Relaxed structures: Fm-3m SrS(100) on F-43m SiC(110)

3 cells of SrS(100) on 4 of SiC(110), with [001] along [1-10]; the film is strained by +2.1% and −3.7% in the plane and +0.5% along its normal. The learned potential PET-MAD placed the film on the substrate, for up to three pairs of terminations. DFT then relaxed up to 6 Å on each side of the interface, with the rest of the substrate held and the rest of the film rigid, and the same atoms of each slab alone.

The interface (48 C, 18 S, 48 Si and 18 Sr atoms), relaxed in r2SCAN+rVV10:
132
Lattice="-6.1523 0 0 -3.0762 -8.7007 0 0 0 48" pbc="T T F"
C -6.155 -7.572 6.727
C -3.079 -7.572 6.727
C -6.155 -3.221 6.727
C -3.079 -3.221 6.727
Si -7.694 -6.748 6.965
Si -4.618 -6.748 6.965
Si -4.618 -2.398 6.965
Si -1.542 -2.398 6.965
Si -6.154 -8.698 8.196
Si -3.077 -8.698 8.196
C -7.692 -5.41 8.234
C -4.616 -5.41 8.234
Si -6.153 -4.348 8.196
Si -3.077 -4.348 8.196
C -4.616 -1.059 8.234
C -1.54 -1.059 8.234
C -6.154 -7.616 9.778
C -3.078 -7.616 9.778
Si -7.692 -6.528 9.805
Si -4.616 -6.528 9.805
C -6.154 -3.266 9.778
C -3.078 -3.266 9.778
Si -4.616 -2.178 9.805
Si -1.539 -2.178 9.805
Si -6.153 -8.698 11.319
Si -3.077 -8.698 11.319
C -7.692 -5.434 11.323
C -4.616 -5.434 11.323
Si -6.153 -4.348 11.319
Si -3.077 -4.348 11.319
C -4.616 -1.084 11.323
C -1.54 -1.084 11.323
C -6.152 -7.613 12.858
C -3.076 -7.613 12.858
Si -7.69 -6.526 12.858
Si -4.614 -6.526 12.858
C -6.152 -3.263 12.858
C -3.076 -3.263 12.858
Si -4.614 -2.175 12.858
Si -1.538 -2.175 12.858
C -7.69 -5.438 14.396
C -4.614 -5.438 14.396
Si -6.152 -4.35 14.396
Si -3.076 -4.35 14.396
C -4.614 -1.088 14.396
C -1.538 -1.088 14.396
Si -3.076 0 14.396
Si 0 0 14.396
C -6.152 -7.613 15.934
C -3.076 -7.613 15.934
Si -7.69 -6.526 15.934
Si -4.614 -6.526 15.934
C -6.152 -3.263 15.934
C -3.076 -3.263 15.934
Si -4.614 -2.175 15.934
Si -1.538 -2.175 15.934
C -7.69 -5.438 17.472
C -4.614 -5.438 17.472
Si -6.152 -4.35 17.472
Si -3.076 -4.35 17.472
C -4.614 -1.088 17.472
C -1.538 -1.088 17.472
Si -3.076 0 17.472
Si 0 0 17.472
C -6.153 -7.614 19.029
C -3.076 -7.601 18.999
Si -7.684 -6.521 19.017
Si -4.621 -6.521 19.017
C -6.152 -3.261 19.017
C -3.076 -3.261 19.005
Si -4.615 -2.171 19.012
Si -1.538 -2.171 19.012
Si -3.076 -8.694 20.512
Si -3.076 -4.371 20.517
C -4.613 -1.085 20.544
C -1.539 -1.085 20.544
C -7.683 -5.453 20.559
C -4.623 -5.453 20.559
Si -6.153 -4.355 20.56
Si -3.076 0 20.582
C -3.076 -7.557 22.078
C -6.152 -3.234 22.095
C -3.076 -3.238 22.07
Si -4.624 -2.177 22.105
Si -1.528 -2.177 22.105
C -6.152 -7.623 22.201
Si -7.661 -6.515 22.163
Si -4.643 -6.515 22.163
Si -6.152 -0.239 23.248
Si -3.076 -4.614 23.292
C -7.66 -5.376 23.631
C -4.645 -5.376 23.631
Si -6.152 -4.35 23.597
C -4.646 -1.101 23.606
C -1.505 -1.101 23.606
Si -3.076 -0.223 23.641
S -6.152 -3.428 25.781
Sr -6.151 -6.263 26.123
Sr -3.075 -3.43 26.121
Sr -6.151 -0.522 26.239
S -3.075 -0.363 26.156
S -3.075 -6.367 26.489
S -3.075 -3.341 29.124
Sr -6.151 -3.415 29.225
S -6.151 -0.548 29.229
Sr -3.075 -0.44 29.206
S -6.151 -6.262 29.255
Sr -3.075 -6.291 29.267
Sr -6.151 -6.285 32.236
S -3.075 -6.285 32.236
S -6.151 -3.385 32.236
Sr -3.075 -3.385 32.236
Sr -6.151 -0.485 32.236
S -3.075 -0.485 32.236
S -6.151 -6.285 35.264
Sr -3.075 -6.285 35.264
Sr -6.151 -3.385 35.264
S -3.075 -3.385 35.264
S -6.151 -0.485 35.264
Sr -3.075 -0.485 35.264
Sr -6.144 -6.283 38.293
S -3.073 -6.28 38.276
S -6.149 -3.38 38.276
Sr -3.068 -3.383 38.293
Sr -6.144 -0.483 38.293
S -3.073 -0.48 38.276
Sr -3.071 -6.284 41.243
Sr -6.147 -3.383 41.243
Sr -3.071 -0.483 41.243
S -6.146 -6.282 41.289
S -3.07 -3.382 41.289
S -6.146 -0.481 41.289

The strained slab of Fm-3m SrS(100) alone (18 S and 18 Sr atoms), relaxed in r2SCAN+rVV10:
36
Lattice="-6.1523 0 0 -3.0762 -8.7007 0 0 0 28.8" pbc="T T F"
Sr -6.149 -6.271 6.906
S -3.071 -6.272 6.859
S -6.147 -3.371 6.859
Sr -3.072 -3.371 6.905
Sr -6.149 -0.472 6.906
S -3.07 -0.471 6.859
S -6.15 -6.27 9.876
Sr -3.074 -6.272 9.857
Sr -6.149 -3.371 9.858
S -3.074 -3.37 9.876
S -6.149 -0.47 9.875
Sr -3.074 -0.471 9.857
Sr -6.152 -6.273 12.889
S -3.076 -6.273 12.889
S -6.152 -3.372 12.889
Sr -3.076 -3.372 12.889
Sr -6.152 -0.472 12.889
S -3.076 -0.472 12.889
S -6.152 -6.273 15.917
Sr -3.076 -6.273 15.917
Sr -6.152 -3.372 15.917
S -3.076 -3.372 15.917
S -6.152 -0.472 15.917
Sr -3.076 -0.472 15.917
Sr -6.145 -6.271 18.945
S -3.074 -6.268 18.928
S -6.15 -3.367 18.928
Sr -3.069 -3.37 18.945
Sr -6.145 -0.47 18.945
S -3.074 -0.467 18.928
S -6.147 -6.269 21.941
Sr -3.072 -6.271 21.895
Sr -6.148 -3.371 21.895
S -3.071 -3.369 21.941
S -6.147 -0.469 21.941
Sr -3.072 -0.47 21.895
